Relaxed crystal structures

Er2CrFe2Ge5 (Ibam), relaxed in r2SCAN:
{"group": "Ibam", "cell": {"a": 9.741, "b": 12.229, "c": 5.639}, "sites": [["Er", "8j", 0.2681, 0.3605, 0], ["Fe", "8j", 0.0808, 0.1446, 0], ["Cr", "4b", 0.5, 0, 0.25], ["Ge", "4a", 0, 0, 0.25], ["Ge", "8g", 0, 0.2869, 0.25], ["Ge", "8j", 0.3106, 0.0963, 0]]}
